Relaxed structures: amorphous AlLuO3 on GaN

The learned potential PET-MAD made the insulator by melting and quenching. DFT then relaxed each cell, the stacks only partly.

A periodic stack with two interfaces, and hydrogen caps where the channel is cut (Al23Ga120H18Lu23N120O78), relaxed in r2SCAN:
382
Lattice="9.5674 5.5237 0 -9.5674 5.5237 0 0 0 45.9559" pbc="T T T"
Ga -4.786 2.776 0.033
Ga -0.032 0.027 0.069
Ga -1.617 2.764 0.089
Ga -6.398 5.469 0.071
Ga -3.262 5.554 0.093
Ga -1.609 8.325 0.054
Ga 3.164 5.53 0.289
N 3.155 1.834 0.608
N -1.639 4.604 0.635
N 1.541 4.643 0.612
N 4.76 4.556 0.566
N -0.002 7.366 0.611
N 3.156 7.387 0.608
N -0.023 1.879 0.699
N -4.813 4.568 0.737
N 7.956 4.643 0.709
N 6.366 7.339 0.659
N -3.216 7.405 0.676
N 1.55 10.118 0.664
Ga -0.003 1.844 2.615
Ga 3.188 1.843 2.566
Ga -4.786 4.6 2.635
Ga -1.598 4.606 2.588
Ga 1.565 4.6 2.598
Ga 4.799 4.581 2.589
Ga 7.975 4.61 2.618
Ga -3.193 7.375 2.598
Ga 0.005 7.366 2.556
Ga 3.179 7.391 2.602
Ga 6.381 7.361 2.6
Ga 1.587 10.122 2.594
N 0 0 3.237
N -4.784 2.762 3.237
N -1.595 2.762 3.237
N 1.595 2.762 3.237
N 4.784 2.762 3.237
N -6.378 5.524 3.237
N -3.189 5.524 3.237
N 0 5.524 3.237
N 3.189 5.524 3.237
N 6.378 5.524 3.237
N -1.595 8.286 3.237
N 1.595 8.286 3.237
Ga 0 0 5.194
Ga -4.784 2.762 5.194
Ga -1.595 2.762 5.194
Ga 1.595 2.762 5.194
Ga 4.784 2.762 5.194
Ga -6.378 5.524 5.194
Ga -3.189 5.524 5.194
Ga 0 5.524 5.194
Ga 3.189 5.524 5.194
Ga 6.378 5.524 5.194
Ga -1.595 8.286 5.194
Ga 1.595 8.286 5.194
N -3.189 1.841 5.835
N 0 1.841 5.835
N 3.189 1.841 5.835
N -7.973 4.603 5.835
N -4.784 4.603 5.835
N -1.595 4.603 5.835
N 1.595 4.603 5.835
N 4.784 4.603 5.835
N 7.973 4.603 5.835
N -3.189 7.365 5.835
N 0 7.365 5.835
N 3.189 7.365 5.835
Ga -3.189 1.841 7.792
Ga 0 1.841 7.792
Ga 3.189 1.841 7.792
Ga -7.973 4.603 7.792
Ga -4.784 4.603 7.792
Ga -1.595 4.603 7.792
Ga 1.595 4.603 7.792
Ga 4.784 4.603 7.792
Ga 7.973 4.603 7.792
Ga -3.189 7.365 7.792
Ga 0 7.365 7.792
Ga 3.189 7.365 7.792
N 0 0 8.432
N -4.784 2.762 8.432
N -1.595 2.762 8.432
N 1.595 2.762 8.432
N 4.784 2.762 8.432
N -6.378 5.524 8.432
N -3.189 5.524 8.432
N 0 5.524 8.432
N 3.189 5.524 8.432
N 6.378 5.524 8.432
N -1.595 8.286 8.432
N 1.595 8.286 8.432
Ga 0 0 10.389
Ga -4.784 2.762 10.389
Ga -1.595 2.762 10.389
Ga 1.595 2.762 10.389
Ga 4.784 2.762 10.389
Ga -6.378 5.524 10.389
Ga -3.189 5.524 10.389
Ga 0 5.524 10.389
Ga 3.189 5.524 10.389
Ga 6.378 5.524 10.389
Ga -1.595 8.286 10.389
Ga 1.595 8.286 10.389
N -3.189 1.841 11.029
N 0 1.841 11.029
N 3.189 1.841 11.029
N -7.973 4.603 11.029
N -4.784 4.603 11.029
N -1.595 4.603 11.029
N 1.595 4.603 11.029
N 4.784 4.603 11.029
N 7.973 4.603 11.029
N -3.189 7.365 11.029
N 0 7.365 11.029
N 3.189 7.365 11.029
H -3.189 1.841 12.049
H 0 1.841 12.049
H 3.189 1.841 12.049
H -7.973 4.603 12.049
H -1.595 4.603 12.049
H 4.784 4.603 12.049
H -3.189 7.365 12.049
H 0 7.365 12.049
H 3.189 7.365 12.049
H -3.189 1.841 16.009
H 0 1.841 16.009
H 3.189 1.841 16.009
H -7.973 4.603 16.009
H -1.595 4.603 16.009
H 4.784 4.603 16.009
H -3.189 7.365 16.009
H 0 7.365 16.009
H 3.189 7.365 16.009
N -3.189 1.841 17.029
N 0 1.841 17.029
N 3.189 1.841 17.029
N -7.973 4.603 17.029
N -4.784 4.603 17.029
N -1.595 4.603 17.029
N 1.595 4.603 17.029
N 4.784 4.603 17.029
N 7.973 4.603 17.029
N -3.189 7.365 17.029
N 0 7.365 17.029
N 3.189 7.365 17.029
Ga 0 0 17.669
Ga -4.784 2.762 17.669
Ga -1.595 2.762 17.669
Ga 1.595 2.762 17.669
Ga 4.784 2.762 17.669
Ga -6.378 5.524 17.669
Ga -3.189 5.524 17.669
Ga 0 5.524 17.669
Ga 3.189 5.524 17.669
Ga 6.378 5.524 17.669
Ga -1.595 8.286 17.669
Ga 1.595 8.286 17.669
N 0 0 19.626
N -4.784 2.762 19.626
N -1.595 2.762 19.626
N 1.595 2.762 19.626
N 4.784 2.762 19.626
N -6.378 5.524 19.626
N -3.189 5.524 19.626
N 0 5.524 19.626
N 3.189 5.524 19.626
N 6.378 5.524 19.626
N -1.595 8.286 19.626
N 1.595 8.286 19.626
Ga -3.189 1.841 20.266
Ga 0 1.841 20.266
Ga 3.189 1.841 20.266
Ga -7.973 4.603 20.266
Ga -4.784 4.603 20.266
Ga -1.595 4.603 20.266
Ga 1.595 4.603 20.266
Ga 4.784 4.603 20.266
Ga 7.973 4.603 20.266
Ga -3.189 7.365 20.266
Ga 0 7.365 20.266
Ga 3.189 7.365 20.266
N -3.189 1.841 22.223
N 0 1.841 22.223
N 3.189 1.841 22.223
N -7.973 4.603 22.223
N -4.784 4.603 22.223
N -1.595 4.603 22.223
N 1.595 4.603 22.223
N 4.784 4.603 22.223
N 7.973 4.603 22.223
N -3.189 7.365 22.223
N 0 7.365 22.223
N 3.189 7.365 22.223
Ga 0 0 22.863
Ga -4.784 2.762 22.863
Ga -1.595 2.762 22.863
Ga 1.595 2.762 22.863
Ga 4.784 2.762 22.863
Ga -6.378 5.524 22.863
Ga -3.189 5.524 22.863
Ga 0 5.524 22.863
Ga 3.189 5.524 22.863
Ga 6.378 5.524 22.863
Ga -1.595 8.286 22.863
Ga 1.595 8.286 22.863
N 0 0 24.82
N -4.784 2.762 24.82
N -1.595 2.762 24.82
N 1.595 2.762 24.82
N 4.784 2.762 24.82
N -6.378 5.524 24.82
N -3.189 5.524 24.82
N 0 5.524 24.82
N 3.189 5.524 24.82
N 6.378 5.524 24.82
N -1.595 8.286 24.82
N 1.595 8.286 24.82
Ga -3.181 1.836 25.449
Ga 4.774 4.599 25.443
Ga -6.376 7.359 25.447
Ga 0.001 1.855 25.455
Ga -7.971 4.603 25.471
Ga -4.765 4.607 25.454
Ga -1.598 4.602 25.468
Ga 1.598 4.599 25.48
Ga -3.178 7.357 25.463
Ga 0.015 7.369 25.468
Ga 3.179 7.375 25.483
Ga -1.59 10.124 25.469
N 0.023 1.901 27.375
N -7.956 4.631 27.415
N -4.698 4.598 27.398
N -1.582 4.603 27.399
N 4.751 4.574 27.373
N -6.335 7.318 27.376
N 6.401 7.315 27.38
N -3.129 7.351 27.4
N 0.064 7.365 27.405
N 3.178 7.407 27.448
N -1.564 10.122 27.441
N 1.622 4.587 27.46
Ga 0.03 0.081 28.012
Ga -4.731 2.763 27.976
Ga -6.311 5.486 28.001
Ga 0.01 5.516 28.006
Ga 6.369 5.47 27.978
Ga 3.193 5.551 28.047
Ga -4.75 8.239 27.985
Ga -1.535 8.27 28.044
Ga 1.658 2.705 28.054
Ga -1.599 2.766 28.071
Ga -3.135 5.529 28.118
Ga 1.577 8.34 28.165
O -0.054 0.424 29.804
O -5.99 5.294 29.823
O 5.898 5.254 29.795
O -4.638 8.022 29.8
O 4.957 8.121 29.82
O 1.908 2.629 29.88
O -1.733 2.746 29.872
O -0.033 5.558 29.876
O -1.313 8.105 29.866
O -2.861 5.537 29.993
O 3.21 5.753 29.951
O 1.449 8.784 29.984
Al 4.782 6.484 30.39
Al -1.431 6.47 30.523
Al -0.602 1.819 30.806
Al 5.486 3.796 30.829
Al -6.928 4.193 30.844
Lu 1.52 4.496 30.898
Lu -6.147 7.053 31.158
Lu -0.377 9.878 31.216
Lu -3.85 4.041 31.361
O -2.626 9.284 31.758
O 0.113 3.077 31.891
O 4.043 3.609 31.94
O -7.706 5.367 31.909
O 8.241 6.228 31.997
O 3.669 8.877 32.009
O 5.114 6.354 32.107
O -1.435 6.649 32.319
O -4.808 5.81 32.453
O 1.318 5.86 32.495
O -2.643 2.825 32.849
Al 6.741 6.523 32.866
Lu 3.101 6.935 32.911
Al -1.914 8.292 32.978
O -0.334 8.992 33.214
Al -0.925 3.103 33.326
Al -0.124 6.076 33.462
Lu -6.699 4.688 33.853
Lu 4.727 4.081 33.96
O -0.849 4.654 34.165
O 6.548 5.447 34.238
O -3.072 8.189 34.191
O 2.213 8.251 34.261
Lu -4.01 6.307 34.409
O 3.425 5.718 34.597
O -0.247 2.248 34.667
O 0.237 6.941 34.914
O -5.572 7.736 34.864
Al 0.386 8.866 34.937
O -8.562 5.116 35.018
O -4.99 4.56 35.114
Al 2.045 6.851 35.623
Al 0.121 0.919 35.739
Al 7.133 4.629 35.71
O -1.16 9.001 35.97
Lu 0.019 3.982 36.123
O 5.518 4.031 36.314
O 1.665 5.315 36.539
O 8.06 6.021 36.472
Al -4.949 7.945 36.544
O 1.283 8.422 36.551
O -3.923 6.538 36.687
O 3.487 7.363 36.699
O 0.751 2.018 36.998
O -2.018 3.38 37.15
Lu 3.978 5.367 37.135
Lu -4.176 4.47 37.152
Al -2.244 1.633 37.609
O 3.374 2.914 37.639
Lu -0.396 7.919 37.691
Al 2.613 8.474 37.708
O 5.72 6.632 37.979
O -6.091 4.378 38.167
Al 1.799 2.562 38.298
O -1.219 6.175 38.562
O 0.876 3.931 38.976
O 1.765 7.602 38.989
O -0.044 9.446 39.132
Lu -1.254 3.992 39.215
O 3.998 4.99 39.218
O -1.566 1.62 39.286
O -3.658 4.819 39.256
O 1.84 1.337 39.661
Lu -5.662 5.473 40.049
O -4.646 7.467 39.996
Lu -0.126 0.286 40.09
Lu 5.55 6.354 40.146
Lu -2.657 6.498 40.127
Lu 2.05 5.688 40.166
Al 4.402 3.598 40.26
Al 1.047 8.601 40.402
O 2.815 3.683 41.108
O 5.797 4.401 41.073
O -1.466 4.841 41.052
O 3.705 6.856 41.059
O 2.514 9.515 41.075
O 0.769 7.045 41.235
Al 2.04 2.157 41.315
O -0.013 9.652 41.664
O 0.399 1.652 41.866
O -3.39 2.109 41.863
O -4.444 4.981 41.978
O -6.504 6.524 42.103
O -2.317 7.199 42.153
Lu 4.112 8.496 42.255
Lu -2.24 4.826 42.92
Lu -8.034 4.934 42.938
Lu -3.215 9 42.945
Lu -0.268 7.545 42.97
Al -5.091 6.162 43.277
Al -0.019 1.995 43.546
Al 6.396 7.175 43.508
O -1.681 2.609 44.047
O -4.808 7.949 43.965
O 1.534 8.473 43.998
O 6.366 5.528 44.084
O -0.524 5.678 44.063
O 0.079 0.373 44.226
O 1.226 2.985 44.172
O -6.282 5.204 44.237
O 4.988 8.013 44.195
O -3.627 5.629 44.296
O -1.579 8.706 44.258
Ga -0.088 5.542 45.835
Ga -4.817 8.195 45.825
Ga 1.553 8.323 45.839
Ga 1.567 2.781 45.924
Ga 6.389 5.493 45.946

A periodic stack with two interfaces, and hydrogen caps where the channel is cut (Al23Ga120H18Lu23N120O78), relaxed in r2SCAN:
382
Lattice="9.5674 5.5237 0 -9.5674 5.5237 0 0 0 45.9763" pbc="T T T"
Ga -3.215 5.502 0.019
Ga -4.818 8.256 0.004
Ga -0.1 5.481 0.074
Ga 6.357 5.543 0.075
Ga 4.744 8.23 0.185
Ga 3.138 5.512 0.321
N 1.526 10.1 0.5
N -0.057 1.853 0.605
N 1.539 4.576 0.626
N 7.972 4.602 0.59
N -6.407 7.335 0.626
N -3.193 7.365 0.604
N -1.669 4.55 0.696
N -4.838 4.595 0.676
N 4.744 4.578 0.67
N -0.029 7.33 0.686
N 3.12 7.343 0.719
N 6.359 7.352 0.718
Ga -0.013 1.836 2.544
Ga -1.577 10.127 2.55
Ga 1.576 10.126 2.509
Ga -3.177 1.845 2.628
Ga -4.792 4.616 2.603
Ga -1.611 4.588 2.608
Ga 1.569 4.585 2.614
Ga 4.793 4.592 2.633
Ga -6.384 7.357 2.572
Ga -3.181 7.365 2.57
Ga -0.003 7.367 2.596
Ga 3.172 7.379 2.653
N 0 0 3.237
N -4.784 2.762 3.237
N -1.595 2.762 3.237
N 1.595 2.762 3.237
N 4.784 2.762 3.237
N -6.378 5.524 3.237
N -3.189 5.524 3.237
N 0 5.524 3.237
N 3.189 5.524 3.237
N 6.378 5.524 3.237
N -1.595 8.286 3.237
N 1.595 8.286 3.237
Ga 0 0 5.194
Ga -4.784 2.762 5.194
Ga -1.595 2.762 5.194
Ga 1.595 2.762 5.194
Ga 4.784 2.762 5.194
Ga -6.378 5.524 5.194
Ga -3.189 5.524 5.194
Ga 0 5.524 5.194
Ga 3.189 5.524 5.194
Ga 6.378 5.524 5.194
Ga -1.595 8.286 5.194
Ga 1.595 8.286 5.194
N -3.189 1.841 5.835
N 0 1.841 5.835
N 3.189 1.841 5.835
N -7.973 4.603 5.835
N -4.784 4.603 5.835
N -1.595 4.603 5.835
N 1.595 4.603 5.835
N 4.784 4.603 5.835
N 7.973 4.603 5.835
N -3.189 7.365 5.835
N 0 7.365 5.835
N 3.189 7.365 5.835
Ga -3.189 1.841 7.792
Ga 0 1.841 7.792
Ga 3.189 1.841 7.792
Ga -7.973 4.603 7.792
Ga -4.784 4.603 7.792
Ga -1.595 4.603 7.792
Ga 1.595 4.603 7.792
Ga 4.784 4.603 7.792
Ga 7.973 4.603 7.792
Ga -3.189 7.365 7.792
Ga 0 7.365 7.792
Ga 3.189 7.365 7.792
N 0 0 8.432
N -4.784 2.762 8.432
N -1.595 2.762 8.432
N 1.595 2.762 8.432
N 4.784 2.762 8.432
N -6.378 5.524 8.432
N -3.189 5.524 8.432
N 0 5.524 8.432
N 3.189 5.524 8.432
N 6.378 5.524 8.432
N -1.595 8.286 8.432
N 1.595 8.286 8.432
Ga 0 0 10.389
Ga -4.784 2.762 10.389
Ga -1.595 2.762 10.389
Ga 1.595 2.762 10.389
Ga 4.784 2.762 10.389
Ga -6.378 5.524 10.389
Ga -3.189 5.524 10.389
Ga 0 5.524 10.389
Ga 3.189 5.524 10.389
Ga 6.378 5.524 10.389
Ga -1.595 8.286 10.389
Ga 1.595 8.286 10.389
N -3.189 1.841 11.029
N 0 1.841 11.029
N 3.189 1.841 11.029
N -7.973 4.603 11.029
N -4.784 4.603 11.029
N -1.595 4.603 11.029
N 1.595 4.603 11.029
N 4.784 4.603 11.029
N 7.973 4.603 11.029
N -3.189 7.365 11.029
N 0 7.365 11.029
N 3.189 7.365 11.029
H -3.189 1.841 12.049
H 0 1.841 12.049
H 3.189 1.841 12.049
H -7.973 4.603 12.049
H -1.595 4.603 12.049
H 4.784 4.603 12.049
H -3.189 7.365 12.049
H 0 7.365 12.049
H 3.189 7.365 12.049
H -3.189 1.841 16.009
H 0 1.841 16.009
H 3.189 1.841 16.009
H -7.973 4.603 16.009
H -1.595 4.603 16.009
H 4.784 4.603 16.009
H -3.189 7.365 16.009
H 0 7.365 16.009
H 3.189 7.365 16.009
N -3.189 1.841 17.029
N 0 1.841 17.029
N 3.189 1.841 17.029
N -7.973 4.603 17.029
N -4.784 4.603 17.029
N -1.595 4.603 17.029
N 1.595 4.603 17.029
N 4.784 4.603 17.029
N 7.973 4.603 17.029
N -3.189 7.365 17.029
N 0 7.365 17.029
N 3.189 7.365 17.029
Ga 0 0 17.669
Ga -4.784 2.762 17.669
Ga -1.595 2.762 17.669
Ga 1.595 2.762 17.669
Ga 4.784 2.762 17.669
Ga -6.378 5.524 17.669
Ga -3.189 5.524 17.669
Ga 0 5.524 17.669
Ga 3.189 5.524 17.669
Ga 6.378 5.524 17.669
Ga -1.595 8.286 17.669
Ga 1.595 8.286 17.669
N 0 0 19.626
N -4.784 2.762 19.626
N -1.595 2.762 19.626
N 1.595 2.762 19.626
N 4.784 2.762 19.626
N -6.378 5.524 19.626
N -3.189 5.524 19.626
N 0 5.524 19.626
N 3.189 5.524 19.626
N 6.378 5.524 19.626
N -1.595 8.286 19.626
N 1.595 8.286 19.626
Ga -3.189 1.841 20.266
Ga 0 1.841 20.266
Ga 3.189 1.841 20.266
Ga -7.973 4.603 20.266
Ga -4.784 4.603 20.266
Ga -1.595 4.603 20.266
Ga 1.595 4.603 20.266
Ga 4.784 4.603 20.266
Ga 7.973 4.603 20.266
Ga -3.189 7.365 20.266
Ga 0 7.365 20.266
Ga 3.189 7.365 20.266
N -3.189 1.841 22.223
N 0 1.841 22.223
N 3.189 1.841 22.223
N -7.973 4.603 22.223
N -4.784 4.603 22.223
N -1.595 4.603 22.223
N 1.595 4.603 22.223
N 4.784 4.603 22.223
N 7.973 4.603 22.223
N -3.189 7.365 22.223
N 0 7.365 22.223
N 3.189 7.365 22.223
Ga 0 0 22.863
Ga -4.784 2.762 22.863
Ga -1.595 2.762 22.863
Ga 1.595 2.762 22.863
Ga 4.784 2.762 22.863
Ga -6.378 5.524 22.863
Ga -3.189 5.524 22.863
Ga 0 5.524 22.863
Ga 3.189 5.524 22.863
Ga 6.378 5.524 22.863
Ga -1.595 8.286 22.863
Ga 1.595 8.286 22.863
N 0 0 24.82
N -4.784 2.762 24.82
N -1.595 2.762 24.82
N 1.595 2.762 24.82
N 4.784 2.762 24.82
N -6.378 5.524 24.82
N -3.189 5.524 24.82
N 0 5.524 24.82
N 3.189 5.524 24.82
N 6.378 5.524 24.82
N -1.595 8.286 24.82
N 1.595 8.286 24.82
Ga -3.186 1.856 25.439
Ga 1.603 4.61 25.431
Ga 0.015 7.364 25.422
Ga 3.199 7.364 25.441
Ga 0.001 1.849 25.507
Ga -7.973 4.617 25.46
Ga -4.796 4.616 25.496
Ga -1.594 4.61 25.47
Ga 4.781 4.592 25.485
Ga -6.363 7.358 25.491
Ga -3.188 7.36 25.454
Ga -1.581 10.126 25.455
N 1.651 4.644 27.334
N 0.095 7.38 27.337
N -3.156 1.888 27.363
N -7.981 4.648 27.399
N -1.571 4.646 27.429
N -6.302 7.362 27.443
N -3.131 7.351 27.396
N 3.252 7.384 27.375
N -1.546 10.121 27.415
N 0.026 1.883 27.527
N 4.82 4.584 27.473
N -4.813 4.651 27.465
Ga 6.43 5.572 27.941
Ga 1.679 8.327 27.933
Ga -4.748 2.784 28.032
Ga 1.694 2.831 28.04
Ga 0.068 5.541 27.982
Ga -1.506 8.253 27.955
Ga 0.016 0.019 28.109
Ga -1.609 2.816 28.099
Ga -3.188 5.525 28.066
Ga 3.213 5.558 28.051
Ga -4.696 8.24 28.111
Ga -6.437 5.561 28.196
O 2.19 3.264 29.72
O -1.265 7.754 29.732
O 0.475 5.68 29.772
O 6.549 5.709 29.753
O 1.747 8.437 29.815
O -4.713 2.935 29.858
O -1.954 3.074 29.901
O -7.048 5.683 29.946
O 3.396 5.795 29.896
O -3.297 5.567 29.983
O -4.131 8.158 29.976
O -0.148 10.921 30.043
Al 0.402 7.354 30.547
Al -2.705 7.187 30.605
Al -3.536 3.935 30.795
Lu 5.024 4.585 30.827
Al 1.727 4.745 30.82
Al 1.31 10.048 30.832
Al 7.863 5.519 30.895
Lu 3.532 7.523 31.316
Al -1.092 2.975 31.44
Lu 2.265 1.936 31.529
O 0.571 3.321 31.623
O 0.313 8.76 31.718
O 3.165 4.049 31.812
O 7.067 4.228 31.773
O 1.539 6.419 31.8
O -1.748 1.401 32.05
O -2.239 4.101 32.149
O -4.759 3.67 32.237
O -1.891 6.894 32.157
O -7.665 5.295 32.371
O 4.948 6.211 32.485
Al -1.961 5.481 33.186
Al 6.454 6.769 33.297
Lu 0.229 7.464 33.409
Al -2.469 9.379 33.474
O 2.623 2.287 33.644
Lu 3.741 4.104 33.793
O -3.983 8.593 33.826
Al -4.292 4.094 33.893
Al -7.309 4.645 33.965
O -0.42 5.402 34.002
O -3.347 5.539 34.248
O 7.108 5.469 34.248
O 1.927 8.434 34.172
O -1.154 8.743 34.429
O -3.312 2.636 34.475
O -5.734 4.489 34.828
O -8.178 5.739 35.143
Al 2.051 1.931 35.235
O 3.09 5.326 35.325
Al 0.071 4.825 35.596
Lu 8.826 5.132 35.563
Lu -3.777 7.417 35.615
O 1.123 3.337 35.847
Lu 2.649 7.322 35.909
Al -2.387 2.735 36.072
O -5.956 7.367 36.15
O 0.636 6.496 36.226
O -1.236 1.459 36.391
O -1.361 4.146 36.399
O 5.551 3.745 36.683
Lu -6.231 5.166 36.939
O -2.073 6.845 36.866
Lu 3.519 4.298 37.222
Al -0.489 7.549 37.224
O -0.778 9.362 37.264
O -3.51 2.94 37.406
O 2.293 8.859 37.372
O 3.873 6.447 37.66
Lu 0.085 2.628 37.903
O -7.684 6.226 38.035
Lu -2.484 5.146 38.325
Al 5.375 7.169 38.403
Lu 6.612 3.851 38.481
O -4.813 5.523 38.452
O 1.947 3.481 38.563
O 0.26 7.511 38.857
Lu 0.68 10.181 38.894
O 6.559 6.003 39
O -0.66 4.273 39.066
O 4.539 3.703 39.269
O -2.694 7.367 39.308
Lu 2.498 7.492 39.26
O -0.238 1.133 39.436
Lu 3.149 1.916 39.395
O 4.588 7.883 39.766
O -1.24 9.838 40.134
Al 7.889 6.064 40.215
O 2.236 9.451 40.166
Lu -5.172 4.326 40.42
O 2.561 5.714 40.405
O -2.924 5.11 40.574
Lu -0.991 7.772 40.591
Lu 0.801 4.398 40.657
Al 3.821 4.533 40.739
Al -3.601 6.722 40.714
O -5.317 6.505 41.079
O 2.706 3.168 41.224
O 5.062 5.027 41.849
O 7.57 6.626 41.834
O -2.78 7.706 41.843
O -0.177 6.302 41.886
O -0.323 3.231 42.037
O -4.301 3.643 42.208
Lu -1.865 4.626 42.723
Lu 5.618 6.999 42.774
Al -0.775 1.804 43.035
Lu 3.206 1.916 43.03
Lu 6.401 3.773 43.164
Al -0.058 7.033 43.564
Al -4.842 4.302 43.729
O -0.193 0.435 43.955
O -1.931 2.741 44.056
O 1.672 2.666 44.12
O 4.785 2.81 44.123
O -6.154 5.451 44.052
O 1.445 7.641 44.149
O -1.354 8.244 44.084
O -3.401 5.22 44.186
O -0.543 5.508 44.281
O 6.187 5.602 44.257
O 4.567 8.193 44.365
Ga -0.055 0.057 45.732
Ga 1.546 2.726 45.903
Ga -1.675 2.75 45.922
Ga -6.425 5.497 45.933
Ga 1.55 8.212 45.865
Ga -1.559 8.273 45.952
